Relaxed structures: amorphous SiO2/HfO2 with an oxide layer of 75% B and 25% Sr

Each slab has the added oxide between SiO2 below and HfO2 above. Learned potentials melted, quenched and relaxed it. DFT then relaxed only its middle, for up to 12 steps.

A slab (B6Hf24O107Si24Sr2), relaxed in r2SCAN:
163
Lattice="10.5 0 0 0 10.5 0 0 0 30" pbc="T T F"
O 4.485 0.013 5.351
O 4.401 7.62 5.414
O 4.502 2.638 5.897
Si 3.951 9.093 5.95
O 2.312 8.982 5.991
O 3.802 5.15 6.093
Si 5.057 1.201 6.348
O 6.688 1.162 6.513
O 2.048 3.235 6.725
Si 3.596 3.694 6.742
Si 4.222 6.594 6.694
O 0.42 6.954 7.128
Si 1.615 8.083 7.2
O 8.996 0.065 7.4
O 10.227 4.294 7.351
O 5.656 6.439 7.437
O 4.698 9.013 7.414
O 8.428 6.353 7.626
O 2.917 7.122 7.609
Si 7.608 0.792 7.829
Si 0.862 3.185 7.826
O 4.47 0.941 7.865
Si 9.959 5.845 7.867
O 0.477 1.61 8.008
O 0.916 9.347 8.001
Si 10.395 0.1 8.262
O 4.059 3.789 8.289
Si 6.963 6.134 8.329
O 6.933 4.547 8.619
Si 5.059 10.08 8.561
O 8.03 2.126 8.7
O 6.671 10.283 8.728
O 1.39 3.783 9.252
Si 7.155 3.216 9.5
O 10.341 5.834 9.474
O 6.802 7.21 9.527
O 5.769 2.393 9.702
Si 4.445 3.332 9.81
O 4.238 9.67 9.849
O 9.884 10.366 9.787
Si 0.93 4.931 10.309
O 3.352 2.4 10.592
O 5.053 4.579 10.718
O 2.267 5.752 10.747
O 7.588 3.809 10.952
Si 6.957 7.676 11.062
Si 9.64 9.463 11.08
O 8.293 8.592 11.161
O 0.34 8.397 11.345
Si 4.344 9.266 11.401
O 5.849 8.721 11.649
O 0.262 4.299 11.656
Si 6.4 4.693 11.712
O 3.357 8.028 11.667
O 6.875 6.267 11.871
O 4.029 0.207 12.14
Si 3.214 1.688 12.056
Si 2.879 6.516 12.06
O 9.776 0.021 12.333
O 1.643 1.3 12.347
Si 0.645 8.067 12.911
O 3.892 5.701 12.962
O 1.563 6.781 12.999
O 6.164 4.029 13.142
Si 0.652 0.336 13.153
O 3.826 2.627 13.171
Si 10.294 4.314 13.208
O 9.277 5.529 13.467
O 1.317 9.406 13.549
O 9.47 2.971 13.602
O 9.726 7.849 13.699
Sr 5.617 1.068 14.085
B 9.044 6.685 14.119
O 1.08 4.389 14.213
Hf 4.563 4.357 14.316
O 0.1 0.878 14.613
O 7.949 0.95 14.614
Si 9.19 1.911 14.79
O 4.938 9.488 14.806
B 1.573 5.312 15.103
O 8.133 6.883 15.087
Sr 8.685 9.263 15.449
O 0.793 6.412 15.475
O 4.713 2.741 15.637
O 2.832 5.112 15.632
O 5.775 5.213 15.648
B 4.96 8.539 15.693
O 2.602 1.647 15.892
O 4.103 7.548 16.023
O 9.526 2.299 16.318
B 3.674 2.306 16.393
O 6.249 8.401 16.464
Hf 0.83 1.171 16.711
Hf 7.046 6.218 16.726
B 0.499 6.657 16.82
O 10.222 7.706 17.187
O 8.504 5.135 17.443
Hf 3.367 6.298 17.368
O 9.629 10.423 17.487
O 7.143 2.7 17.563
O 1.042 5.649 17.617
B 6.75 8.914 17.655
O 3.811 2.605 17.774
O 0.972 2.757 17.813
O 2.365 7.81 17.986
O 5.397 6.065 18.128
O 6.7 10.219 18.068
O 1.97 0.295 18.167
O 7.636 7.988 18.165
Hf 8.31 1.344 18.44
Hf 5.654 3.429 18.544
Hf 10.086 4.474 18.489
Hf 9.501 8.664 18.918
O 4.604 8.792 18.926
Hf 2.291 2.112 19.23
Hf 2.549 9.183 19.339
O 9.291 2.758 19.527
O 6.128 1.778 19.655
O 3.442 5.696 19.677
O 9.868 5.895 19.781
O 8.824 10.398 19.912
O 1.224 3.828 20.024
O 0.658 8.878 20.03
Hf 5.577 10.352 19.956
Hf 4.95 7.043 20.072
O 6.027 4.251 20.232
O 3.59 0.29 20.441
O 3.709 2.919 20.427
O 1.129 1.201 20.593
O 6.285 8.716 20.76
O 8.902 8.009 20.876
O 3.309 8.049 21.069
Hf 2.71 4.599 21.324
Hf 10.448 2.78 21.372
Hf 5.413 2.82 21.644
Hf 10.072 6.348 21.721
Hf 9.95 9.767 21.717
O 5.901 6.526 21.757
O 6.149 0.707 21.87
O 1.604 6.077 22.015
Hf 2.507 0.986 22.25
O 9.697 4.411 22.296
Hf 7.37 8.029 22.331
O 9.656 1.243 22.392
O 1.755 2.914 22.422
O 4.389 4.538 22.524
O 7.177 3.118 22.587
O 1.222 10.041 22.553
O 0.136 7.952 22.801
Hf 2.227 8.11 22.805
O 8.312 9.709 22.948
O 8.433 6.451 23.037
O 4.224 1.729 23.073
Hf 7.945 1.367 23.508
Hf 5.031 6.251 23.547
O 3.344 9.843 23.505
Hf 5.263 10.294 23.487
Hf 8.07 4.494 23.722
O 5.829 8.322 23.657
O 3.277 6.983 24.049
O 6.415 5.253 24.521
O 8.668 2.838 24.626
O 6.503 0.675 24.677

A slab (B6Hf24O107Si24Sr2), relaxed in r2SCAN:
163
Lattice="10.5 0 0 0 10.5 0 0 0 29" pbc="T T F"
O 0.985 2.749 5.34
O 1.237 5.369 5.467
O 4.037 5.784 5.538
O 2.121 0.061 5.714
O 10.129 0.573 5.715
O 2.299 7.861 5.692
O 9.185 4.072 5.923
Si 1.067 1.28 6.049
Si 0.334 4.105 6.037
O 6.572 4.59 6.026
Si 2.515 6.272 6.015
O 8.583 8.67 6.019
O 7.373 2.01 6.102
O 6.233 7.219 6.086
Si 5.492 5.781 6.352
Si 7.741 3.559 6.554
Si 1.964 9.177 6.589
Si 9.562 9.841 6.628
O 6.373 9.893 6.559
Si 7.108 8.425 6.718
Si 7.122 0.737 7.117
O 0.416 9.106 7.139
O 8.574 0.166 7.644
O 1.441 1.63 7.618
O 0.587 4.054 7.638
O 2.531 6.176 7.632
O 5.068 5.57 7.912
O 2.905 9.26 7.915
O 7.752 3.458 8.209
O 3.155 3.699 8.183
O 7.347 8.009 8.278
O 6.284 1.317 8.374
Si 1.657 3.068 8.354
Si 3.575 5.255 8.467
Si 7.005 2.5 9.229
Si 2.581 9.269 9.534
Si 7.729 8.529 9.75
O 1.127 3.036 9.865
O 1.298 8.307 9.899
O 9.273 9.043 9.858
O 2.198 0.283 10.043
O 6.005 3.445 10.055
O 3.495 5.412 10.073
O 6.749 9.765 10.122
O 7.931 1.661 10.292
O 3.772 8.789 10.579
O 7.57 7.32 10.824
Si 0.022 8.69 10.839
Si 7.049 0.532 11.086
Si 0.828 3.266 11.429
Si 1.747 0.44 11.62
O 5.702 1.346 11.554
Si 5.758 2.981 11.594
Si 3.364 4.858 11.601
O 9.778 3.583 11.79
O 9.984 7.519 11.831
O 0.49 9.923 11.784
O 1.814 4.46 11.925
O 4.321 3.585 11.961
O 1.303 1.889 12.123
Si 8.444 7.116 12.19
Si 3.895 9.116 12.19
O 7.736 10.44 12.411
O 7.069 3.407 12.467
O 3.053 10.485 12.478
O 3.84 6.024 12.574
O 8.413 5.611 12.697
O 5.426 9.176 12.697
Si 8.549 4.02 12.78
O 3.117 8.122 13.228
Si 6.899 9.402 13.348
O 7.765 8.033 13.352
B 3.187 6.741 13.551
O 8.927 3.647 14.322
O 9.313 1.266 14.404
O 2.656 6.312 14.669
O 6.78 10.05 14.827
B 8.789 2.39 14.901
O 10.401 9.521 15.228
O 0.06 7.163 15.26
B 9.883 8.259 15.509
Sr 2.131 8.621 15.499
O 3.939 0.845 15.794
Sr 0.899 5.087 15.848
Hf 8.879 0.1 16.037
O 8.132 2.199 16.105
O 4.588 8.412 16.2
O 8.663 8.41 16.217
O 1.976 2.307 16.251
Hf 5.431 10.146 16.375
B 2.836 1.268 16.469
O 7.186 10.377 17.355
O 2.438 0.44 17.568
O 10.016 0.643 17.667
O 6.878 4.299 17.654
O 3.378 5.693 17.694
O 9.684 5.947 17.697
O 9.986 3.319 17.889
O 6.501 6.972 18.035
Hf 4.456 7.351 17.964
Hf 7.934 2.748 18.091
Hf 8.514 7.525 18.081
O 5.909 1.842 18.228
Hf 1.196 2.263 18.168
O 2.561 8.238 18.433
O 10.496 8.359 18.402
O 3.433 2.748 18.493
O 4.878 9.475 18.605
B 4.766 2.407 19.015
B 1.221 7.952 19.172
Hf 6.561 0.089 19.344
O 1.369 3.983 19.344
Hf 6.617 5.246 19.349
Hf 3.291 4.677 19.396
Hf 10.014 4.957 19.363
O 8.176 9.158 19.383
Hf 2.927 10.137 19.4
Hf 9.988 10.103 19.445
O 8.236 1.228 19.747
O 5.118 3.694 19.677
O 8.26 3.936 19.731
O 1.249 1.086 19.812
O 4.72 6.348 19.836
O 1.145 6.646 19.781
O 4.6 1.183 19.931
O 8.348 6.441 19.87
O 1.278 9.108 20.101
O 3.007 0.013 21.512
O 6.516 0.016 21.509
O 10.017 0.016 21.505
O 3.005 5.265 21.514
O 6.514 5.27 21.509
O 10.012 5.269 21.516
O 3.01 2.537 21.712
O 6.513 2.541 21.702
O 10.011 2.543 21.703
O 3.02 7.79 21.709
O 6.519 7.793 21.7
O 10.022 7.791 21.708
Hf 1.259 1.423 21.995
Hf 4.763 1.425 21.997
Hf 8.264 1.425 21.991
Hf 1.269 6.673 22.002
Hf 4.769 6.676 21.995
Hf 8.269 6.676 21.996
Hf 3.011 4.008 23.097
Hf 6.514 4.01 23.091
Hf 10.011 4.009 23.097
Hf 3.02 9.259 23.097
Hf 6.522 9.258 23.092
Hf 10.022 9.261 23.093
O 1.263 0.048 23.466
O 4.766 0.05 23.465
O 8.273 0.05 23.46
O 1.257 2.857 23.524
O 4.765 2.86 23.522
O 8.261 2.859 23.519
O 1.263 5.298 23.474
O 4.761 5.3 23.463
O 8.26 5.302 23.469
O 1.274 8.106 23.529
O 4.775 8.108 23.523
O 8.268 8.109 23.521

A slab (B6Hf24O107Si24Sr2), relaxed in r2SCAN:
163
Lattice="10.5 0 0 0 10.5 0 0 0 29" pbc="T T F"
O 3.092 10.142 5.341
O 5.09 1.649 5.359
O 2.459 2.173 5.374
O 7.808 2.2 5.624
O 2.63 7.328 5.648
Si 3.602 1.123 5.844
O 10.441 2.784 5.939
O 6.095 4.151 5.885
O 2.141 4.635 6.032
O 9.418 0.23 6.102
Si 6.279 2.517 6.075
O 0.182 6.115 6.094
Si 3.26 8.761 6.191
Si 1.507 3.139 6.271
Si 9.194 1.832 6.4
Si 1.749 6.162 6.424
O 4.846 8.746 6.415
O 8.343 5.433 6.531
O 9.32 8.074 6.658
O 6.265 6.781 6.831
Si 6.777 5.261 6.876
Si 9.443 6.507 7.03
O 7.219 9.412 6.954
Si 8.832 9.543 7.055
Si 6.088 8.315 7.321
O 3.617 1.126 7.475
O 6.202 2.205 7.674
O 2.619 8.9 7.669
O 1.699 2.822 7.866
O 8.988 1.961 8.025
O 1.749 6.509 8.032
O 6.53 4.688 8.375
Si 3.077 2.262 8.502
O 4.138 3.494 8.602
O 9.324 9.931 8.553
O 9.465 6.393 8.662
Si 2.61 7.685 8.744
Si 5.746 3.326 8.752
O 5.972 8.357 8.954
O 3.969 6.852 9.057
Si 9.433 0.928 9.266
O 2.912 1.613 9.943
O 0.408 0.959 10.023
Si 5.149 7.399 9.999
O 1.859 8.229 10.006
O 6.139 3.344 10.309
Si 9.161 6.35 10.293
O 8.407 1.307 10.454
O 8.231 5.045 10.625
O 5.85 6.144 10.696
O 8.295 7.651 10.78
Si 1.765 1.012 10.913
Si 6.683 4.759 10.989
O 4.335 8.339 11.125
O 10.453 6.295 11.312
Si 2.684 8.567 11.345
O 2.433 10.136 11.49
O 7.73 9.918 11.989
Si 8.171 1.015 12.054
Si 8.419 8.452 12.223
O 1.805 1.91 12.261
O 2.048 7.585 12.404
O 10.032 8.594 12.444
O 6.686 1.656 12.509
O 6.393 4.359 12.528
Si 0.463 7.239 12.584
Sr 5.388 9.922 12.937
O 4.303 2.618 12.973
O 9.269 1.338 13.101
Si 5.912 2.946 13.169
O 7.609 7.809 13.439
Si 2.932 1.851 13.452
O 3.314 0.403 13.994
O 0.364 6.779 14.106
O 3.751 8.649 14.251
O 2.186 2.686 14.648
O 6.2 3.097 14.735
B 2.9 9.75 14.752
O 1.483 9.548 14.86
O 5.923 9.275 15.135
Sr 10.211 1.023 15.246
B 2.808 3.61 15.419
O 2.344 4.887 15.414
B 4.627 8.752 15.417
O 9.149 9.164 15.457
O 7.206 5.683 15.565
Hf 7.441 7.941 15.595
Hf 0.256 8.1 15.657
B 8.533 5.509 16.035
O 4.879 7.51 16.149
O 3.596 9.763 16.099
O 9.218 6.705 16.179
O 3.818 3.297 16.32
Hf 5.887 4.069 16.39
O 9.067 4.289 16.405
B 2.227 5.45 16.655
O 2.707 6.728 16.794
B 4.1 6.694 16.874
O 6.517 2.385 17.44
O 7.141 8.383 17.508
O 1.059 8.75 17.54
O 9.376 1.542 17.637
O 4.687 5.63 17.56
O 1.594 1.332 17.734
O 1.734 4.691 17.684
O 7.054 4.806 17.895
Hf 8.451 3.234 18.019
Hf 2.848 9.934 18.028
Hf 2.897 2.817 18.256
O 4.047 1.08 18.518
O 4.271 8.737 18.67
O 9.79 6.637 19.085
Hf 6.167 8.611 19.142
O 4.562 3.465 19.222
Hf 0.148 1.252 19.251
Hf 5.806 1.691 19.273
O 9.86 3.44 19.377
Hf 5.834 5.046 19.385
Hf 0.557 5.181 19.413
Hf 0.252 8.385 19.388
O 9.688 10.072 19.507
O 6.737 10.452 19.723
O 1.838 3.256 19.828
O 1.754 10.179 19.778
O 7.07 3.285 19.85
O 1.72 6.804 19.864
O 6.693 6.798 19.858
O 5.798 1.547 21.477
O 0.549 1.552 21.465
O 0.544 5.048 21.465
O 5.794 5.042 21.479
O 0.546 8.549 21.467
O 5.795 8.538 21.478
O 3.078 1.546 21.661
O 8.327 1.545 21.67
O 8.321 5.042 21.678
O 3.074 5.051 21.663
O 3.076 8.549 21.663
O 8.324 8.544 21.673
Hf 1.96 3.298 21.944
Hf 1.959 6.799 21.947
Hf 1.961 10.299 21.947
Hf 7.21 3.292 21.965
Hf 7.21 6.793 21.965
Hf 7.213 10.294 21.96
Hf 4.544 1.545 23.057
Hf 9.802 1.546 23.056
Hf 4.543 5.046 23.059
Hf 9.801 5.043 23.057
Hf 4.543 8.545 23.059
Hf 9.8 8.545 23.057
O 0.597 3.298 23.422
O 5.84 3.292 23.437
O 0.596 6.796 23.423
O 5.84 6.791 23.438
O 0.595 10.3 23.422
O 5.839 10.295 23.428
O 3.397 3.297 23.474
O 8.654 3.292 23.49
O 3.397 6.799 23.478
O 8.655 6.796 23.487
O 3.396 10.297 23.481
O 8.653 10.296 23.487

A slab (B6Hf24O107Si24Sr2), relaxed in r2SCAN:
163
Lattice="10.5 0 0 0 10.5 0 0 0 29" pbc="T T F"
O 4.387 8.602 5.358
O 2.157 7.042 5.498
O 7.006 9.18 5.523
O 1.742 9.541 5.576
O 4.971 0.527 5.769
O 9.665 8.575 5.786
Si 2.89 8.423 5.934
Si 5.517 9.542 6.075
O 5.868 2.868 6.213
O 2.182 4.626 6.238
O 10.315 5.756 6.178
O 10.125 0.453 6.306
O 7.888 6.806 6.282
O 8.047 4.34 6.383
Si 8.16 8.385 6.357
Si 0.329 9.527 6.396
O 3.144 2.26 6.521
Si 1.388 6 6.476
Si 4.702 1.822 6.68
O 0.4 2.81 6.697
Si 8.85 5.644 6.847
Si 1.938 3.24 7.001
Si 7.188 3.207 7.104
Si 9.874 1.693 7.278
O 8.286 2.009 7.26
O 3.113 8.473 7.551
O 5.635 9.435 7.688
O 0.643 9.047 7.934
O 1.496 6.551 8.007
O 8.072 8.752 7.951
O 4.987 1.571 8.272
O 8.966 5.626 8.47
Si 1.843 8.073 8.475
O 1.97 3.516 8.586
O 6.578 3.609 8.574
O 10.328 1.296 8.762
Si 6.776 9.222 8.815
Si 5.498 2.658 9.379
O 7.344 10.431 9.776
Si 9.403 6.081 9.922
O 6.114 8.186 9.909
O 2.362 8.387 9.94
Si 2.585 2.998 9.985
O 4.157 3.353 9.959
O 2.059 1.444 10.091
O 10.287 7.458 10.064
Si 0.464 1.07 10.225
O 10.141 4.819 10.572
O 6.125 1.973 10.685
O 8.055 6.363 10.755
O 0.11 10.079 10.802
Si 6.788 0.593 11.18
O 10.336 2.22 11.21
O 1.926 3.833 11.214
Si 10.453 8.532 11.305
Si 0.341 3.734 11.506
Si 5.644 8.375 11.464
Si 2.699 8.572 11.506
O 4.131 7.855 11.751
O 5.764 9.969 11.776
O 2.858 10.114 11.921
Si 8.11 7.015 12.227
O 1.278 8.095 12.175
O 9.137 8.292 12.236
O 7.793 1.011 12.385
O 6.613 7.554 12.508
O 2.478 1.67 12.98
B 2.701 0.324 13.07
O 10.445 4.117 13.051
O 8.685 5.843 13.184
B 9.427 4.836 13.692
B 3.146 2.433 13.93
Si 7.62 1.477 13.96
O 4.501 2.154 14.037
O 7.242 3.02 14.247
O 2.748 10.254 14.305
O 6.281 0.66 14.513
O 2.534 3.358 14.645
O 8.893 1.02 14.836
B 5.156 1.398 14.94
O 3.048 7.555 14.885
O 9.29 4.401 14.974
O 1.288 5.543 15.164
Hf 0.69 3.68 15.425
O 7.453 6.347 15.624
Hf 7.277 4.394 15.776
Si 2.468 6.363 15.805
Hf 2.305 9.133 15.846
O 4.787 1.176 16.22
O 0.86 1.749 16.163
Sr 5.915 9.437 16.267
O 3.687 5.486 16.44
Hf 9.731 0.501 16.627
O 5.409 3.831 16.643
O 0.443 9.423 16.636
B 7.957 7.056 16.696
B 4.093 4.212 16.759
O 1.821 7.277 17.025
O 9.257 7.186 17.058
O 3.63 9.286 17.229
O 0.424 3.962 17.395
O 6.977 7.703 17.431
O 7.988 10.341 17.41
O 3.275 3.38 17.488
O 8.091 4.211 17.472
Hf 4.821 1.959 18.136
Hf 1.391 2.215 18.197
Hf 0.27 7.843 18.23
O 10.227 1.163 18.437
O 6.837 2.077 18.441
O 2.995 1.046 18.747
O 5.464 0.055 18.844
O 5.656 5.684 18.897
Hf 7.405 0.256 19.25
Hf 6.872 4.083 19.204
Hf 9.981 4.603 19.186
O 0.648 6.219 19.167
Hf 3.497 9.613 19.245
Sr 3.199 5.623 19.267
Hf 6.822 7.217 19.356
O 8.265 5.829 19.499
O 1.695 8.73 19.501
O 4.995 3.245 19.728
O 1.253 3.449 19.738
O 8.247 8.798 19.701
O 4.933 8.225 19.785
O 8.625 3.234 19.873
O 3.25 4.641 21.413
O 6.752 4.638 21.412
O 10.249 4.641 21.411
O 3.256 9.887 21.408
O 6.751 9.89 21.41
O 10.257 9.892 21.407
O 3.253 2.113 21.598
O 6.748 2.113 21.603
O 10.25 2.115 21.605
O 3.25 7.362 21.608
O 6.755 7.36 21.6
O 10.247 7.364 21.606
Hf 1.501 3.231 21.891
Hf 4.999 3.232 21.893
Hf 8.499 3.23 21.893
Hf 1.5 8.478 21.891
Hf 5.003 8.478 21.892
Hf 8.5 8.48 21.891
Hf 3.253 0.643 22.989
Hf 6.749 0.645 22.994
Hf 10.252 0.643 22.991
Hf 3.247 5.892 22.998
Hf 6.751 5.894 22.995
Hf 10.246 5.893 22.996
O 1.504 1.789 23.415
O 4.998 1.793 23.421
O 8.498 1.793 23.42
O 1.498 4.597 23.367
O 4.997 4.6 23.368
O 8.498 4.6 23.367
O 1.494 7.039 23.421
O 5.003 7.041 23.419
O 8.496 7.045 23.426
O 1.505 9.847 23.362
O 5.004 9.85 23.364
O 8.504 9.853 23.359

A slab (B6Hf24O107Si24Sr2), relaxed in r2SCAN:
163
Lattice="10.5 0 0 0 10.5 0 0 0 29" pbc="T T F"
O 1.002 2.716 5.403
O 2.278 7.878 5.425
O 2.104 0.169 5.466
O 9.487 4.816 5.521
O 1.642 5.239 5.532
O 3.65 2.209 5.669
O 10.461 9.365 5.728
Si 0.465 4.179 5.946
Si 2.14 1.703 6.018
Si 1.547 9.244 6.007
O 4.192 6.049 6.111
Si 2.596 6.413 6.13
O 9.032 7.354 6.111
O 7.857 9.764 6.074
O 6.905 5.936 6.169
O 5.622 3.816 6.267
O 6.033 1.217 6.44
Si 8.516 5.862 6.382
Si 9.152 8.893 6.54
Si 4.952 2.414 6.616
Si 5.515 5.344 6.783
Si 6.982 0.121 7.142
O 0.287 3.91 7.536
O 1.738 9.137 7.611
O 2.01 1.713 7.654
O 2.138 6.531 7.685
O 8.753 5.523 7.946
O 6.092 9.52 7.972
O 8.085 0.843 8.126
O 4.447 2.524 8.167
O 9.304 9.105 8.175
O 5.449 5.414 8.419
O 3.814 0.083 8.534
Si 2.284 7.912 8.507
Si 9.769 4.477 8.636
Si 3.244 1.565 8.696
O 3.886 8.082 8.756
Si 9.178 0 8.946
Si 4.805 9.402 8.943
O 0.134 0.665 9.28
O 9.092 3.343 9.6
O 0.174 5.354 9.704
O 1.298 8.014 9.753
Si 5.224 5.246 10.085
O 2.828 2.036 10.161
O 3.803 6.045 10.525
O 5.414 9.492 10.459
O 4.853 3.724 10.631
O 8.88 10.263 10.565
O 6.488 5.937 10.741
Si 10.387 0.466 10.896
Si 9.252 3.063 11.197
Si 0.259 5.598 11.289
Si 1.026 8.274 11.307
Si 3.835 2.638 11.359
Sr 7.66 7.756 11.511
O 10.425 1.937 11.556
O 10.297 7.178 11.597
O 4.677 1.246 11.695
O 0.71 9.82 11.66
O 7.94 2.404 11.802
O 9.809 4.426 11.934
Si 3.086 6.399 11.916
Si 5.31 10.308 11.903
O 1.706 5.452 12.018
O 2.382 7.878 12.02
O 6.846 0.029 12.416
O 2.978 3.098 12.585
O 4.599 9.248 12.901
Si 7.546 1.384 13.035
O 4.13 6.546 13.122
O 6.564 7.58 13.573
Si 4.956 7.846 13.688
O 8.936 0.841 13.763
Sr 1.078 3.412 13.944
O 6.588 2.186 13.996
O 9.458 6.174 14.253
O 8.818 3.825 14.662
B 8.648 5.163 14.753
B 9.124 0.597 15.12
B 0.014 6.563 15.112
O 5.06 4.304 15.226
O 0.377 7.856 15.191
O 4.831 7.934 15.292
O 7.486 5.539 15.424
Hf 6.877 3.437 15.529
O 10.18 0.033 15.697
B 4.282 3.329 15.713
Hf 6.711 7.485 15.749
O 2.88 3.33 15.751
O 0.549 5.512 15.848
O 8.076 1.076 15.972
O 7.498 9.288 16.065
O 4.962 2.219 16.215
B 7.392 0.028 16.582
O 0.825 2.562 16.635
B 1.936 3.325 16.763
Hf 0.186 8.854 16.961
O 7.147 3.296 17.536
O 6.17 7.055 17.548
O 9.578 7.291 17.523
O 6.681 0.35 17.724
O 1.61 7.474 17.733
O 2.04 4.174 17.837
O 1.542 10.381 17.783
Hf 0.341 5.79 17.868
Hf 0.139 1.368 18.183
Hf 5.435 2.114 18.19
O 9.451 10.1 18.335
O 4.783 3.923 18.453
O 9.511 4.613 18.696
O 3.808 1.676 19.198
O 9.021 1.952 19.244
O 3.983 8.848 19.276
Hf 2.714 0.024 19.445
Hf 7.872 0.177 19.447
Hf 7.931 3.788 19.36
Hf 5.819 7.197 19.387
Hf 3.201 4.192 19.493
Hf 2.553 7.436 19.478
O 4.071 6.059 19.579
O 1.266 1.682 19.776
O 1.492 5.605 19.821
O 6.617 1.929 19.902
O 6.765 5.476 19.926
O 6.75 8.984 19.921
O 1.406 9.007 20.037
O 2.658 0.239 21.578
O 7.905 0.235 21.566
O 2.661 3.737 21.585
O 7.908 3.742 21.569
O 2.658 7.232 21.578
O 7.906 7.234 21.573
O 0.133 0.238 21.768
O 5.378 0.228 21.766
O 0.134 3.734 21.772
O 5.383 3.731 21.775
O 0.133 7.236 21.766
O 5.382 7.228 21.772
Hf 6.494 1.98 22.05
Hf 1.251 1.986 22.067
Hf 1.252 5.485 22.063
Hf 6.5 5.481 22.06
Hf 1.249 8.985 22.058
Hf 6.495 8.98 22.055
Hf 3.914 0.227 23.163
Hf 9.161 0.235 23.152
Hf 3.917 3.728 23.168
Hf 9.161 3.734 23.155
Hf 3.914 7.227 23.163
Hf 9.164 7.235 23.155
O 2.622 1.98 23.541
O 7.869 1.987 23.517
O 2.622 5.487 23.54
O 7.871 5.486 23.534
O 2.622 8.984 23.529
O 7.87 8.991 23.524
O 5.065 1.974 23.585
O 10.309 1.984 23.587
O 5.065 5.477 23.59
O 10.311 5.487 23.581
O 5.065 8.977 23.588
O 10.311 8.985 23.581

A slab (B6Hf24O107Si24Sr2), relaxed in r2SCAN:
163
Lattice="10.5 0 0 0 10.5 0 0 0 29" pbc="T T F"
O 3.56 4.599 5.282
O 1.228 3.155 5.484
O 6.222 5.467 5.536
O 5.62 2.829 5.608
O 1.014 5.761 5.635
O 0.452 0.403 5.879
Si 5.069 4.354 5.928
Si 2.032 4.522 5.933
O 8.871 6.285 5.949
O 6.392 0.08 5.993
O 6.923 8.059 6.057
O 0.21 8.219 6.139
Si 7.275 6.494 6.291
Si 0.953 1.858 6.445
Si 10.4 6.647 6.436
Si 6.131 1.59 6.56
Si 10.399 9.663 6.812
Si 7.186 9.444 6.872
O 8.786 9.761 6.982
O 2.431 1.623 7.055
O 7.603 1.926 7.119
O 10.278 2.245 7.5
O 4.848 4.446 7.535
O 2.263 4.556 7.545
O 5.017 1.381 7.713
O 8.531 4.134 7.875
O 7.056 6.276 7.882
Si 8.781 2.547 8.007
O 0.083 6.417 8.046
Si 3.51 1.493 8.247
O 0.661 9.747 8.257
O 6.623 9.384 8.407
Si 3.548 4.322 8.504
Si 7.683 5.137 8.813
O 3.064 0.186 9.056
O 3.448 2.837 9.152
O 8.599 2.087 9.54
Si 1.679 9.976 9.488
Si 10.352 5.936 9.558
O 6.569 4.45 9.736
O 3.626 5.419 9.658
O 8.767 5.776 9.812
O 0.576 4.545 10.041
Si 6.443 9.364 10.045
O 2.3 8.626 10.143
O 0.873 0.454 10.497
O 4.892 9.135 10.458
O 6.93 0.326 10.624
O 0.28 7.082 10.605
O 7.221 8.126 10.767
Si 7.91 1.592 10.923
Si 3.581 8.511 11.154
Si 3.732 5.394 11.276
Si 6.528 4.364 11.363
Si 0.937 4.244 11.623
O 7.162 2.87 11.659
O 3.827 6.974 11.654
Si 0.264 1.114 11.844
O 4.971 4.481 11.777
O 9.138 1.083 11.859
O 2.472 4.631 11.903
O 0.69 2.683 11.978
O 7.189 5.687 12.024
Si 10.472 6.935 12.198
Si 7.462 7.298 12.173
O 0.095 5.33 12.512
O 3.138 9.4 12.453
O 9.016 7.476 12.553
O 1.015 7.925 12.92
O 0.816 0.149 13.039
Si 1.734 9.326 13.273
O 6.579 7.95 13.352
B 6.78 8.713 14.546
O 2.115 9.167 14.826
O 9.252 4.222 15.149
O 8.041 8.664 15.116
O 5.719 9.346 15.06
O 2.339 1.925 15.191
B 10.311 5.047 15.317
O 10.219 6.428 15.303
O 1.058 4.485 15.536
Sr 5.004 1.231 15.592
B 1.191 2.033 15.664
O 6.4 3.411 15.855
Sr 4.037 7.75 15.874
Hf 9.592 8.068 16.121
B 1.84 9.699 16.099
O -0.001 1.854 16.161
O 3.206 5.434 16.162
Hf 8.417 2.792 16.286
O 7.433 1.005 16.388
B 2.038 4.807 16.455
O 0.535 9.621 16.537
O 2.957 10.094 16.757
B 6.358 3.978 17.102
O 7.639 4.074 17.675
O 8.906 7.397 17.735
O 1.866 4.466 17.792
O 5.219 4.146 17.853
O 5.076 6.961 17.911
O 2.282 7.227 17.921
O 5.191 1.251 18.125
O 1.857 1.863 18.192
O 8.921 2.051 18.184
Hf 0.114 0.756 18.327
Hf 3.599 5.612 18.296
Hf 7.245 0.546 18.352
Hf 3.327 0.442 18.688
O 9.075 9.993 18.777
O 6.696 9.247 18.936
O 1.434 9.956 19.118
Hf 5.381 7.913 19.619
Hf 1.924 8.092 19.625
Hf 8.711 8.108 19.57
O 3.837 9.264 19.562
Hf 5.265 3.048 19.705
Hf 1.579 3.3 19.657
O 10.363 4.295 19.723
Hf 8.575 3.416 19.766
O 3.506 4.167 19.776
O 7.06 1.672 20.041
O 0.112 1.712 20.123
O 6.827 4.209 20.134
O 3.568 6.781 20.14
O 0.04 7.383 20.081
O 3.598 1.677 20.217
O 7.131 7.005 20.185
O 1.794 2.875 21.802
O 5.296 2.879 21.799
O 8.788 2.882 21.803
O 1.81 8.124 21.795
O 5.303 8.128 21.795
O 8.796 8.129 21.801
O 1.799 0.349 21.991
O 5.303 0.352 21.99
O 8.801 0.351 21.993
O 1.802 5.597 21.994
O 5.302 5.6 21.997
O 8.802 5.603 22.005
Hf 0.05 1.465 22.284
Hf 3.55 1.466 22.279
Hf 7.05 1.471 22.282
Hf 0.054 6.713 22.284
Hf 3.554 6.715 22.281
Hf 7.05 6.719 22.287
Hf 1.8 4.129 23.387
Hf 5.299 4.129 23.387
Hf 8.798 4.13 23.391
Hf 1.804 9.377 23.38
Hf 5.303 9.38 23.379
Hf 8.801 9.382 23.385
O 0.052 0.024 23.81
O 3.551 0.028 23.805
O 7.053 0.031 23.807
O 0.044 2.833 23.757
O 3.549 2.835 23.754
O 7.043 2.837 23.76
O 0.054 5.275 23.817
O 3.548 5.279 23.812
O 7.049 5.28 23.817
O 0.059 8.084 23.751
O 3.558 8.086 23.753
O 7.048 8.088 23.759
